Relaxed structures from a DFT study of the Σ33 (225)[1-10] symmetric tilt grain boundary in rock-salt TiN

They can include metastable forms and reference structures, such as a clean host or a free molecule. Learned potentials proposed many of the starting structures, and made any amorphous part.

One form of the boundary (76 N and 76 Ti atoms), relaxed in r2SCAN:
152
Lattice="2.9926 0 0 0 17.1912 0 0 0 29.1055" pbc="T T T"
Ti 2.244 12.531 0.146
N 0.748 3.941 0.222
Ti 0.748 0.302 0.538
N 2.244 8.925 0.567
N 0.748 13.844 0.872
Ti 2.244 5.247 0.953
N 2.244 1.605 1.292
Ti 0.748 10.222 1.361
Ti 2.244 15.131 1.642
N 0.748 6.572 1.673
Ti 0.748 2.9 2.067
N 2.244 11.502 2.07
N 0.748 16.47 2.323
Ti 2.244 7.892 2.409
Ti 0.748 12.826 2.635
N 2.244 4.19 2.804
Ti 2.244 0.534 3.14
N 0.748 9.182 3.187
Ti 0.748 5.498 3.521
N 2.244 13.97 3.698
N 0.748 1.841 3.915
Ti 2.244 10.455 4.036
Ti 0.748 15.456 4.035
N 2.244 6.794 4.153
Ti 2.244 3.188 4.684
Ti 0.748 7.984 5
N 2.244 16.63 4.969
N 0.748 4.441 5.305
Ti 0.748 12.934 5.301
Ti 0.748 0.866 5.663
N 2.244 9.131 5.807
N 2.244 11.71 5.887
N 2.244 1.924 6.414
Ti 2.244 15.292 6.516
Ti 0.748 10.373 6.641
Ti 2.244 5.175 6.726
N 0.748 6.812 6.689
N 0.748 13.991 7.103
Ti 2.244 7.791 7.551
N 0.748 4.105 7.834
Ti 2.244 12.689 7.778
Ti 2.244 2.699 8.244
N 2.244 16.242 8.189
N 0.748 11.37 8.516
N 2.244 6.342 8.924
Ti 0.748 15.04 8.915
N 0.748 1.536 9.18
Ti 2.244 10.09 9.304
Ti 0.748 5.137 9.569
N 2.244 13.709 9.643
Ti 2.244 0.211 9.809
N 0.748 8.784 9.961
N 2.244 3.83 10.293
Ti 0.748 12.42 10.368
Ti 2.244 7.517 10.626
N 0.748 16.111 10.675
Ti 0.748 2.564 11.032
N 2.244 11.126 11.093
N 0.748 6.2 11.427
Ti 2.244 14.802 11.461
N 2.244 1.251 11.75
Ti 0.748 9.836 11.829
Ti 2.244 4.896 12.151
N 0.748 13.485 12.179
N 2.244 8.534 12.545
Ti 0.748 17.145 12.471
N 0.748 3.601 12.877
Ti 2.244 12.195 12.944
Ti 0.748 7.237 13.264
N 2.244 15.857 13.267
Ti 2.244 2.309 13.611
N 0.748 10.888 13.671
N 2.244 5.96 14.006
Ti 0.748 14.538 14
N 0.748 1.002 14.341
Ti 2.244 9.588 14.402
Ti 0.748 4.66 14.699
N 2.244 13.25 14.775
N 0.748 8.266 15.12
Ti 2.244 16.89 15.091
N 2.244 3.347 15.425
Ti 0.748 11.944 15.505
N 0.748 15.587 15.845
Ti 2.244 6.969 15.914
Ti 0.748 2.061 16.195
N 2.244 10.619 16.226
N 0.748 5.689 16.623
Ti 2.244 14.291 16.62
N 2.244 0.721 16.875
Ti 0.748 9.299 16.962
Ti 2.244 4.365 17.188
N 0.748 13.001 17.357
N 2.244 8.009 17.74
Ti 0.748 16.657 17.693
Ti 2.244 11.693 18.074
N 0.748 3.221 18.251
N 2.244 15.35 18.468
Ti 2.244 1.735 18.588
Ti 0.748 6.736 18.589
N 0.748 10.397 18.706
Ti 0.748 14.003 19.237
N 0.748 0.561 19.522
Ti 2.244 9.207 19.552
Ti 2.244 4.257 19.854
N 2.244 12.75 19.858
Ti 2.244 16.325 20.216
N 0.748 5.481 20.44
N 0.748 8.06 20.36
N 0.748 15.267 20.967
Ti 0.748 1.899 21.069
Ti 2.244 6.818 21.194
N 2.244 10.379 21.242
Ti 0.748 12.016 21.279
N 2.244 3.2 21.656
Ti 0.748 9.4 22.104
Ti 0.748 4.502 22.331
N 2.244 13.086 22.387
N 0.748 0.949 22.741
Ti 0.748 14.492 22.797
N 2.244 5.821 23.068
Ti 2.244 2.151 23.468
N 0.748 10.85 23.477
N 2.244 15.655 23.733
Ti 0.748 7.102 23.856
Ti 2.244 12.054 24.122
N 0.748 3.482 24.196
Ti 0.748 16.98 24.361
N 2.244 8.407 24.514
N 0.748 13.361 24.846
Ti 2.244 4.771 24.92
N 2.244 1.081 25.228
Ti 0.748 9.675 25.179
N 0.748 6.065 25.646
Ti 2.244 14.628 25.584
Ti 0.748 2.389 26.014
N 2.244 10.991 25.98
N 0.748 15.94 26.303
Ti 2.244 7.356 26.382
N 2.244 3.706 26.732
Ti 0.748 12.295 26.703
Ti 2.244 0.046 27.024
N 0.748 8.657 27.098
N 2.244 13.59 27.43
Ti 0.748 4.996 27.497
N 0.748 1.334 27.82
Ti 2.244 9.954 27.817
N 2.244 6.304 28.224
Ti 0.748 14.882 28.164
Ti 2.244 2.654 28.553
N 0.748 11.231 28.559
N 2.244 16.189 28.894
Ti 0.748 7.603 28.955

One form of the boundary (76 N and 76 Ti atoms), relaxed in r2SCAN:
152
Lattice="2.9926 0 0 0 17.1912 0 0 0 29.1068" pbc="T T T"
Ti 0.748 12.487 0.118
N 2.244 3.887 0.195
Ti 2.244 0.26 0.516
N 0.748 8.857 0.5
Ti 0.748 5.195 0.933
N 2.244 13.769 0.88
Ti 2.244 10.134 1.244
N 0.748 1.545 1.294
N 2.244 6.506 1.63
Ti 0.748 15.061 1.621
Ti 2.244 2.844 2.045
N 0.748 11.425 2.002
Ti 0.748 7.806 2.326
N 2.244 16.399 2.34
Ti 2.244 12.738 2.745
N 0.748 4.155 2.791
Ti 0.748 0.486 3.148
N 2.244 9.099 3.096
Ti 2.244 5.492 3.513
N 0.748 14.025 3.452
N 2.244 1.81 3.906
Ti 0.748 10.385 3.91
N 0.748 6.784 4.128
Ti 2.244 15.362 4.067
N 2.244 11.652 4.643
Ti 0.748 3.173 4.674
N 0.748 16.615 4.95
Ti 2.244 8.002 4.952
Ti 0.748 12.908 5.22
N 2.244 4.443 5.287
Ti 2.244 0.849 5.661
N 0.748 9.264 5.712
N 0.748 1.92 6.407
Ti 2.244 10.482 6.528
Ti 0.748 15.38 6.545
Ti 0.748 5.216 6.704
N 2.244 6.872 6.652
N 2.244 13.967 6.908
Ti 0.748 7.864 7.496
N 2.244 4.14 7.808
Ti 0.748 12.782 7.884
Ti 0.748 2.734 8.214
N 0.748 16.318 8.196
N 2.244 11.435 8.452
N 0.748 6.39 8.87
Ti 2.244 15.088 8.892
N 2.244 1.592 9.177
Ti 0.748 10.178 9.25
Ti 2.244 5.187 9.525
N 0.748 13.783 9.648
Ti 0.748 0.259 9.801
N 2.244 8.843 9.885
N 0.748 3.891 10.273
Ti 2.244 12.47 10.355
Ti 0.748 7.579 10.561
N 2.244 16.171 10.671
Ti 2.244 2.624 11.024
N 0.748 11.184 11.061
N 2.244 6.258 11.374
Ti 0.748 14.858 11.435
N 0.748 1.308 11.734
Ti 2.244 9.898 11.77
Ti 0.748 4.965 12.134
N 2.244 13.552 12.17
Ti 2.244 0.03 12.486
N 0.748 8.59 12.482
N 2.244 3.659 12.859
Ti 0.748 12.26 12.91
Ti 2.244 7.298 13.216
N 0.748 15.906 13.246
Ti 0.748 2.357 13.581
N 2.244 10.95 13.628
N 0.748 6.01 13.965
Ti 2.244 14.605 14.008
N 2.244 1.064 14.339
Ti 0.748 9.641 14.351
Ti 2.244 4.704 14.672
N 0.748 13.304 14.749
N 2.244 8.334 15.053
Ti 0.748 16.931 15.07
N 0.748 3.423 15.434
Ti 2.244 11.996 15.487
Ti 0.748 7.057 15.798
N 2.244 15.646 15.847
Ti 2.244 2.13 16.174
N 0.748 10.685 16.183
N 2.244 5.767 16.555
Ti 0.748 14.347 16.598
N 0.748 0.792 16.893
Ti 2.244 9.385 16.879
Ti 0.748 4.453 17.299
N 2.244 13.036 17.344
N 0.748 8.093 17.649
Ti 2.244 16.705 17.702
N 2.244 3.166 18.006
Ti 0.748 11.699 18.066
Ti 2.244 6.807 18.463
N 0.748 15.381 18.46
Ti 0.748 1.83 18.62
N 2.244 10.407 18.682
N 0.748 5.539 19.196
Ti 2.244 14.018 19.228
N 2.244 0.577 19.503
Ti 0.748 9.189 19.506
Ti 2.244 4.283 19.774
N 0.748 12.749 19.84
Ti 0.748 16.342 20.215
N 2.244 7.927 20.265
N 2.244 15.271 20.961
Ti 2.244 1.811 21.099
Ti 0.748 6.709 21.082
N 0.748 10.319 21.205
Ti 2.244 11.975 21.257
N 0.748 3.224 21.462
Ti 2.244 9.327 22.049
Ti 2.244 4.409 22.437
N 0.748 13.051 22.361
N 2.244 0.874 22.749
Ti 2.244 14.457 22.767
N 0.748 5.756 23.005
Ti 0.748 2.104 23.445
N 2.244 10.801 23.423
N 0.748 15.599 23.73
Ti 2.244 7.013 23.804
Ti 0.748 12.004 24.078
N 2.244 3.408 24.201
N 0.748 8.349 24.438
Ti 2.244 16.933 24.354
N 2.244 13.3 24.827
Ti 0.748 4.722 24.909
Ti 2.244 9.612 25.115
N 0.748 1.02 25.225
N 2.244 6.008 25.614
Ti 0.748 14.568 25.577
N 0.748 10.933 25.928
Ti 2.244 2.333 25.988
Ti 0.748 7.293 26.323
N 2.244 15.883 26.288
N 0.748 3.639 26.724
Ti 2.244 12.226 26.687
N 2.244 8.601 27.036
Ti 0.748 17.161 27.039
N 0.748 13.532 27.412
Ti 2.244 4.931 27.463
N 2.244 1.285 27.8
Ti 0.748 9.893 27.77
Ti 2.244 14.834 28.135
N 0.748 6.241 28.182
N 2.244 11.181 28.518
Ti 0.748 2.586 28.562
Ti 2.244 7.55 28.904
N 0.748 16.127 28.892

One form of the boundary (76 N and 76 Ti atoms), relaxed in r2SCAN:
152
Lattice="2.9926 0 0 0 17.1912 0 0 0 29.3408" pbc="T T T"
Ti 1.496 15.912 0.169
N 0 7.296 0.25
Ti 0 3.649 0.628
N 1.496 12.286 0.574
N 0 0.016 0.92
Ti 1.496 8.61 0.969
Ti 0 13.599 1.271
N 1.496 4.931 1.378
Ti 1.496 1.3 1.699
N 0 9.95 1.669
N 1.496 14.87 2.027
Ti 0 6.228 2.12
N 0 2.581 2.46
Ti 1.496 11.248 2.506
N 1.496 7.522 2.813
Ti 0 16.169 2.796
N 0 12.566 3.115
Ti 1.496 3.85 3.231
Ti 0 8.87 3.401
N 1.496 0.236 3.599
N 0 5.214 3.942
Ti 1.496 13.746 3.999
Ti 0 1.543 4.237
N 1.496 10.107 4.151
N 0 15.118 4.441
Ti 1.496 6.529 4.796
N 1.496 2.687 5.256
N 0 7.89 5.357
Ti 1.496 16.236 5.496
Ti 0 4.232 5.676
Ti 1.496 9.162 5.769
N 1.496 12.994 5.827
N 1.496 5.308 6.457
Ti 0 11.932 6.541
N 0 15.529 6.857
Ti 0 1.864 7.064
N 1.496 10.544 7.259
Ti 1.496 14.257 7.527
N 1.496 0.72 7.803
Ti 1.496 4.345 8.221
Ti 0 9.348 8.188
N 0 12.948 8.276
Ti 0 16.65 8.545
N 1.496 8.043 8.669
N 0 3.075 8.904
Ti 1.496 11.671 9.041
N 1.496 15.327 9.336
Ti 0 6.851 9.443
Ti 1.496 1.826 9.641
N 0 10.406 9.857
N 1.496 5.43 9.996
Ti 0 14.03 10.114
N 0 0.501 10.427
Ti 1.496 9.098 10.607
Ti 0 4.15 10.753
N 1.496 12.745 10.88
N 0 7.76 11.247
Ti 1.496 16.367 11.169
N 1.496 2.839 11.514
Ti 0 11.457 11.645
Ti 1.496 6.443 11.92
N 0 15.088 11.929
Ti 0 1.533 12.274
N 1.496 10.147 12.391
N 0 5.16 12.654
Ti 1.496 13.807 12.703
N 1.496 0.233 13.001
Ti 0 8.816 13.086
Ti 1.496 3.864 13.381
N 0 12.504 13.466
N 1.496 7.506 13.792
Ti 0 16.143 13.753
N 0 2.567 14.104
Ti 1.496 11.19 14.19
N 1.496 14.851 14.539
Ti 0 6.218 14.556
Ti 1.496 1.279 14.84
N 0 9.895 14.921
N 1.496 4.905 15.245
Ti 0 13.542 15.298
Ti 1.496 8.582 15.639
N 0 17.175 15.591
Ti 0 3.593 15.941
N 1.496 12.26 16.049
N 0 7.241 16.339
Ti 1.496 15.891 16.369
N 1.496 2.321 16.698
Ti 0 10.963 16.79
N 0 14.61 17.131
Ti 1.496 5.943 17.177
Ti 0 1.022 17.467
N 1.496 9.67 17.484
N 0 4.625 17.786
Ti 1.496 13.342 17.901
Ti 0 8.321 18.071
N 1.496 16.956 18.27
N 0 11.977 18.613
Ti 1.496 3.445 18.67
N 1.496 7.084 18.821
Ti 0 15.648 18.907
N 0 2.073 19.112
Ti 1.496 10.662 19.466
N 1.496 14.504 19.926
N 0 9.301 20.028
Ti 1.496 0.955 20.167
Ti 0 12.959 20.347
Ti 1.496 8.029 20.44
N 1.496 4.197 20.497
N 1.496 11.884 21.127
Ti 0 5.259 21.212
N 0 1.662 21.528
Ti 0 15.327 21.734
N 1.496 6.647 21.929
Ti 1.496 2.935 22.197
N 1.496 16.471 22.473
N 0 4.243 22.947
Ti 0 7.843 22.859
Ti 1.496 12.846 22.891
Ti 0 0.542 23.216
N 1.496 9.148 23.339
N 0 14.116 23.574
Ti 1.496 5.52 23.711
N 1.496 1.864 24.006
Ti 0 10.34 24.113
Ti 1.496 15.365 24.311
N 0 6.785 24.528
N 1.496 11.762 24.666
Ti 0 3.162 24.785
N 0 16.69 25.097
Ti 1.496 8.093 25.278
Ti 0 13.042 25.424
N 1.496 4.447 25.551
Ti 1.496 0.824 25.839
N 0 9.431 25.917
N 1.496 14.352 26.184
Ti 0 5.734 26.315
N 0 2.103 26.599
Ti 1.496 10.748 26.59
Ti 0 15.658 26.944
N 1.496 7.044 27.062
N 0 12.031 27.324
Ti 1.496 3.384 27.373
N 1.496 16.958 27.671
Ti 0 8.375 27.756
N 0 4.687 28.136
Ti 1.496 13.327 28.051
Ti 0 1.049 28.423
N 1.496 9.685 28.463
N 0 14.624 28.775
Ti 1.496 6.001 28.861
N 1.496 2.341 29.209
Ti 0 10.973 29.226

One form of the boundary (76 N and 76 Ti atoms), relaxed in r2SCAN:
152
Lattice="2.9926 0 0 0 17.1912 0 0 0 29.1437" pbc="T T T"
Ti 2.244 12.357 0.141
N 0.748 3.761 0.21
N 2.244 8.71 0.55
Ti 0.748 0.137 0.565
Ti 2.244 5.07 0.948
N 0.748 13.646 0.889
N 2.244 1.423 1.331
Ti 0.748 9.996 1.284
Ti 2.244 14.932 1.639
N 0.748 6.354 1.684
N 2.244 11.289 2.018
Ti 0.748 2.739 2.058
Ti 2.244 7.654 2.37
N 0.748 16.283 2.365
Ti 0.748 12.589 2.74
N 2.244 4.002 2.825
N 0.748 8.966 3.129
Ti 2.244 0.374 3.262
N 2.244 13.875 3.446
Ti 0.748 5.301 3.559
N 0.748 1.7 3.899
Ti 2.244 10.265 3.945
Ti 0.748 15.23 4.066
N 2.244 6.612 4.211
N 0.748 11.547 4.658
Ti 2.244 2.826 4.863
N 2.244 16.384 4.85
Ti 0.748 7.899 4.974
Ti 2.244 12.811 5.225
N 0.748 4.247 5.298
N 2.244 9.183 5.732
Ti 2.244 5.199 6.54
Ti 2.244 15.395 6.498
N 2.244 1.9 6.647
Ti 0.748 10.439 6.564
N 0.748 6.812 6.662
N 0.748 14 6.828
Ti 0.748 0.804 7.361
Ti 2.244 7.86 7.508
N 0.748 4.333 7.838
Ti 2.244 12.832 7.879
N 2.244 16.543 8.103
Ti 2.244 3.045 8.43
N 0.748 11.509 8.474
Ti 0.748 15.205 8.883
N 2.244 6.594 9.003
N 0.748 1.704 9.174
Ti 2.244 10.272 9.294
Ti 0.748 5.392 9.591
N 2.244 13.915 9.629
Ti 2.244 0.371 9.9
N 0.748 8.997 10.012
N 2.244 4.046 10.314
Ti 0.748 12.605 10.358
Ti 2.244 7.746 10.669
N 0.748 16.276 10.691
Ti 0.748 2.731 11.043
N 2.244 11.325 11.095
N 0.748 6.405 11.452
Ti 2.244 14.975 11.458
N 2.244 1.423 11.781
Ti 0.748 10.048 11.838
Ti 2.244 5.087 12.17
N 0.748 13.676 12.19
Ti 0.748 0.138 12.54
N 2.244 8.743 12.569
N 0.748 3.776 12.889
Ti 2.244 12.402 12.954
Ti 0.748 7.437 13.284
N 2.244 16.024 13.288
Ti 2.244 2.473 13.62
N 0.748 11.091 13.678
N 2.244 6.14 14.012
Ti 0.748 14.729 14.04
N 0.748 1.18 14.381
Ti 2.244 9.788 14.421
Ti 0.748 4.834 14.713
N 2.244 13.43 14.782
N 0.748 8.481 15.122
Ti 2.244 17.054 15.137
N 2.244 3.545 15.461
Ti 0.748 12.121 15.52
Ti 2.244 7.196 15.856
N 0.748 15.768 15.902
Ti 0.748 2.26 16.21
N 2.244 10.837 16.256
N 0.748 5.902 16.59
Ti 2.244 14.452 16.63
N 2.244 0.908 16.937
Ti 0.748 9.537 16.942
Ti 2.244 4.602 17.312
N 0.748 13.189 17.397
N 2.244 8.226 17.701
Ti 0.748 16.817 17.834
N 0.748 3.317 18.018
Ti 2.244 11.89 18.131
Ti 0.748 6.926 18.517
N 2.244 15.491 18.471
Ti 2.244 1.961 18.638
N 0.748 10.579 18.783
N 2.244 5.644 19.23
N 0.748 0.807 19.422
Ti 0.748 14.365 19.435
Ti 2.244 9.292 19.546
Ti 0.748 4.38 19.797
N 2.244 12.945 19.87
N 0.748 8.008 20.304
Ti 0.748 1.796 21.07
Ti 2.244 6.753 21.136
Ti 0.748 11.992 21.112
N 2.244 10.379 21.234
N 0.748 15.292 21.219
N 2.244 3.191 21.4
Ti 2.244 16.387 21.933
Ti 0.748 9.331 22.079
N 2.244 12.858 22.41
Ti 0.748 4.359 22.45
N 0.748 0.648 22.674
N 2.244 5.682 23.046
Ti 0.748 14.146 23.002
Ti 2.244 1.986 23.455
N 0.748 10.597 23.575
N 2.244 15.487 23.746
Ti 0.748 6.919 23.865
N 0.748 3.276 24.201
Ti 2.244 11.8 24.163
Ti 0.748 16.82 24.472
N 2.244 8.195 24.584
Ti 2.244 4.586 24.929
N 0.748 13.146 24.886
Ti 0.748 9.445 25.241
N 2.244 0.915 25.263
Ti 2.244 14.46 25.615
N 0.748 5.866 25.667
Ti 0.748 2.216 26.029
N 2.244 10.786 26.024
Ti 2.244 7.143 26.41
N 0.748 15.768 26.353
Ti 0.748 12.104 26.742
N 2.244 3.516 26.761
N 0.748 8.448 27.141
Ti 2.244 17.053 27.112
Ti 0.748 4.789 27.526
N 2.244 13.415 27.46
N 0.748 1.168 27.86
Ti 2.244 9.754 27.856
Ti 0.748 14.718 28.192
N 2.244 6.1 28.25
Ti 2.244 2.463 28.612
N 0.748 11.051 28.584
Ti 0.748 7.403 28.993
N 2.244 16.012 28.953

The cleaved cell (76 N and 76 Ti atoms, net moment 3 μB), relaxed in r2SCAN:
152
Lattice="2.9926 0 0 0 17.1912 0 0 0 42.1068" pbc="T T F"
Ti 0.748 15.2 6.105
N 2.245 13.964 6.557
N 2.245 3.911 7.456
Ti 0.748 12.741 7.46
N 0.748 16.239 7.676
N 2.245 11.4 8.03
Ti 0.748 2.906 8.098
N 0.748 6.428 8.498
Ti 2.245 15.057 8.462
N 2.245 1.508 8.792
Ti 2.245 5.278 8.818
Ti 0.748 10.23 8.886
N 0.748 13.734 9.179
Ti 0.748 0.203 9.326
N 2.245 8.904 9.5
N 0.748 3.874 9.813
Ti 2.245 12.474 9.946
Ti 0.748 7.536 10.02
N 2.245 16.144 10.226
Ti 2.245 2.556 10.641
N 0.748 11.173 10.633
N 2.245 6.258 10.889
Ti 0.748 14.823 10.974
N 0.748 1.27 11.299
Ti 2.245 9.882 11.391
Ti 0.748 4.958 11.626
N 2.245 13.542 11.753
Ti 2.245 0.007 12.04
N 0.748 8.577 12.043
N 2.245 3.655 12.398
Ti 0.748 12.232 12.455
Ti 2.245 7.307 12.784
N 0.748 15.877 12.806
Ti 0.748 2.356 13.133
N 2.245 10.939 13.216
N 0.748 5.99 13.484
Ti 2.245 14.584 13.581
N 2.245 1.044 13.894
Ti 0.748 9.619 13.922
Ti 2.245 4.69 14.199
N 0.748 13.285 14.309
N 2.245 8.318 14.619
Ti 0.748 16.913 14.637
N 0.748 3.41 14.983
Ti 2.245 11.985 15.06
Ti 0.748 7.028 15.34
N 2.245 15.63 15.406
Ti 2.245 2.114 15.722
N 0.748 10.669 15.756
N 2.245 5.747 16.104
Ti 0.748 14.332 16.17
N 0.748 0.781 16.447
Ti 2.245 9.359 16.437
Ti 0.748 4.439 16.845
N 2.245 13.014 16.91
N 0.748 8.071 17.205
Ti 2.245 16.688 17.246
N 2.245 3.153 17.555
Ti 0.748 11.688 17.646
Ti 2.245 6.789 18.018
N 0.748 15.368 18.023
Ti 0.748 1.813 18.177
N 2.245 10.384 18.237
N 0.748 5.523 18.749
Ti 2.245 13.996 18.783
N 2.245 0.56 19.057
Ti 0.748 9.173 19.078
Ti 2.245 4.261 19.326
N 0.748 12.729 19.412
N 2.245 7.909 19.821
Ti 0.748 16.331 19.761
N 2.245 15.268 20.521
Ti 0.748 6.695 20.63
Ti 2.245 1.802 20.656
N 0.748 10.305 20.768
Ti 2.245 11.964 20.842
N 0.748 3.218 21.01
Ti 2.245 9.313 21.618
N 0.748 13.055 21.928
Ti 2.245 4.398 21.996
N 2.245 0.864 22.301
Ti 2.245 14.461 22.318
N 0.748 5.748 22.549
Ti 0.748 2.087 23.009
N 2.245 10.811 22.973
N 0.748 15.595 23.294
Ti 2.245 7.003 23.357
Ti 0.748 12.006 23.642
N 2.245 3.403 23.749
Ti 2.245 16.925 23.92
N 0.748 8.357 23.959
N 2.245 13.299 24.396
Ti 0.748 4.717 24.462
Ti 2.245 9.611 24.667
N 0.748 1.014 24.784
Ti 0.748 14.567 25.137
N 2.245 6.01 25.157
Ti 2.245 2.338 25.521
N 0.748 10.936 25.479
Ti 0.748 7.3 25.867
N 2.245 15.882 25.851
N 0.748 3.635 26.276
Ti 2.245 12.224 26.257
N 2.245 8.605 26.586
Ti 0.748 17.159 26.589
Ti 2.245 4.942 26.998
N 0.748 13.537 26.972
Ti 0.748 9.9 27.306
N 2.245 1.282 27.353
N 0.748 6.253 27.715
Ti 2.245 14.832 27.703
Ti 0.748 2.582 28.117
N 2.245 11.186 28.077
Ti 2.245 7.557 28.45
N 0.748 16.132 28.453
N 2.245 3.895 28.835
Ti 0.748 12.496 28.781
Ti 2.245 0.24 29.192
N 0.748 8.851 29.178
Ti 0.748 5.212 29.558
N 2.245 13.785 29.556
N 0.748 1.556 29.932
Ti 2.245 10.151 29.885
N 2.245 6.515 30.267
Ti 0.748 15.084 30.327
N 0.748 11.451 30.642
Ti 2.245 2.872 30.691
Ti 0.748 7.783 31.025
N 2.245 16.377 31.045
N 0.748 4.145 31.435
Ti 2.245 12.755 31.407
Ti 0.748 0.498 31.71
N 2.245 9.122 31.732
Ti 2.245 5.457 32.06
N 0.748 14.046 32.159
N 2.245 1.826 32.536
Ti 0.748 10.427 32.511
N 0.748 6.765 32.857
Ti 2.245 15.43 32.874
N 2.245 11.73 33.247
Ti 0.748 3.16 33.444
Ti 2.245 8.119 33.583
N 0.748 16.607 33.607
Ti 0.748 12.978 33.876
N 2.245 4.473 33.999
Ti 2.245 0.848 34.253
N 0.748 9.391 34.343
Ti 0.748 5.796 34.573
N 0.748 1.88 34.876
Ti 2.245 10.648 34.983
N 2.245 7.002 35.48
Ti 0.748 8.225 36.002

The cleaved cell (76 N and 76 Ti atoms, net moment 0.9 μB), relaxed in r2SCAN:
152
Lattice="2.9926 0 0 0 17.1912 0 0 0 42.1068" pbc="T T F"
N 2.245 3.928 6.784
Ti 0.748 12.586 6.834
N 0.748 16.233 7.132
N 2.245 11.372 7.33
Ti 0.748 2.932 7.415
Ti 2.245 15.201 7.664
N 0.748 6.434 7.835
N 2.245 1.52 8.114
Ti 2.245 5.291 8.161
Ti 0.748 10.179 8.235
N 0.748 13.733 8.435
Ti 0.748 0.253 8.644
N 2.245 8.877 8.841
N 0.748 3.878 9.141
Ti 2.245 12.476 9.242
Ti 0.748 7.537 9.362
N 2.245 16.112 9.505
Ti 2.245 2.561 9.973
N 0.748 11.159 9.959
N 2.245 6.247 10.225
Ti 0.748 14.78 10.261
N 0.748 1.254 10.609
Ti 2.245 9.865 10.736
Ti 0.748 4.934 10.96
N 2.245 13.527 11.053
N 0.748 8.565 11.372
Ti 2.245 17.182 11.359
N 2.245 3.647 11.731
Ti 0.748 12.227 11.756
Ti 2.245 7.294 12.113
N 0.748 15.864 12.108
Ti 0.748 2.339 12.443
N 2.245 10.933 12.534
N 0.748 5.976 12.815
Ti 2.245 14.582 12.876
N 2.245 1.03 13.207
Ti 0.748 9.609 13.247
Ti 2.245 4.684 13.527
N 0.748 13.277 13.614
N 2.245 8.309 13.946
Ti 0.748 16.902 13.946
N 0.748 3.396 14.301
Ti 2.245 11.973 14.376
Ti 0.748 7.017 14.668
N 2.245 15.613 14.709
Ti 2.245 2.097 15.044
N 0.748 10.661 15.077
N 2.245 5.736 15.427
Ti 0.748 14.321 15.481
N 0.748 0.765 15.756
Ti 2.245 9.353 15.756
Ti 0.748 4.429 16.163
N 2.245 13.006 16.223
N 0.748 8.065 16.527
Ti 2.245 16.676 16.552
N 2.245 3.138 16.872
Ti 0.748 11.682 16.96
Ti 2.245 6.778 17.337
N 0.748 15.358 17.333
Ti 0.748 1.799 17.486
N 2.245 10.378 17.554
N 0.748 5.515 18.069
Ti 2.245 13.987 18.093
N 2.245 0.55 18.368
Ti 0.748 9.166 18.401
Ti 2.245 4.251 18.639
N 0.748 12.721 18.729
N 2.245 7.902 19.141
Ti 0.748 16.32 19.07
N 2.245 15.261 19.832
Ti 0.748 6.686 19.947
Ti 2.245 1.793 19.965
N 0.748 10.299 20.088
Ti 2.245 11.959 20.16
N 0.748 3.21 20.324
Ti 2.245 9.312 20.942
N 0.748 13.056 21.246
Ti 2.245 4.389 21.307
N 2.245 0.86 21.619
Ti 2.245 14.464 21.633
N 0.748 5.742 21.862
Ti 0.748 2.086 22.312
N 2.245 10.813 22.29
N 0.748 15.592 22.612
Ti 2.245 6.994 22.669
Ti 0.748 12.008 22.955
N 2.245 3.396 23.067
Ti 2.245 16.933 23.232
N 0.748 8.356 23.262
N 2.245 13.3 23.716
Ti 0.748 4.714 23.768
Ti 2.245 9.608 23.986
N 0.748 1.014 24.101
N 2.245 6.003 24.474
Ti 0.748 14.57 24.454
Ti 2.245 2.328 24.845
N 0.748 10.935 24.796
Ti 0.748 7.299 25.172
N 2.245 15.882 25.166
N 0.748 3.633 25.587
Ti 2.245 12.219 25.575
N 2.245 8.601 25.896
Ti 0.748 17.155 25.931
Ti 2.245 4.935 26.316
N 0.748 13.537 26.284
Ti 0.748 9.893 26.624
N 2.245 1.286 26.667
N 0.748 6.249 27.028
Ti 2.245 14.831 27.02
Ti 0.748 2.574 27.426
N 2.245 11.184 27.392
Ti 2.245 7.55 27.753
N 0.748 16.131 27.778
Ti 0.748 12.501 28.096
N 2.245 3.891 28.15
Ti 2.245 0.269 28.506
N 0.748 8.846 28.489
Ti 0.748 5.205 28.882
N 2.245 13.783 28.877
Ti 2.245 10.157 29.206
N 0.748 1.54 29.282
N 2.245 6.515 29.571
Ti 0.748 15.1 29.606
Ti 2.245 2.863 29.997
N 0.748 11.444 29.964
Ti 0.748 7.786 30.328
N 2.245 16.396 30.343
N 0.748 4.139 30.746
Ti 2.245 12.723 30.729
N 2.245 9.122 31.044
Ti 0.748 0.461 31.134
Ti 2.245 5.455 31.362
N 0.748 14.031 31.439
Ti 0.748 10.414 31.831
N 2.245 1.82 31.867
N 0.748 6.766 32.166
Ti 2.245 15.349 32.159
N 2.245 11.698 32.579
Ti 0.748 3.178 32.722
Ti 2.245 8.127 32.898
N 0.748 16.637 32.95
N 2.245 4.484 33.293
Ti 0.748 13.082 33.26
Ti 2.245 0.93 33.706
N 0.748 9.387 33.664
Ti 0.748 5.789 33.87
N 2.245 14.291 34.081
N 0.748 1.967 34.239
Ti 2.245 10.632 34.282
Ti 0.748 15.521 34.569
N 2.245 6.996 34.777
Ti 0.748 8.215 35.323
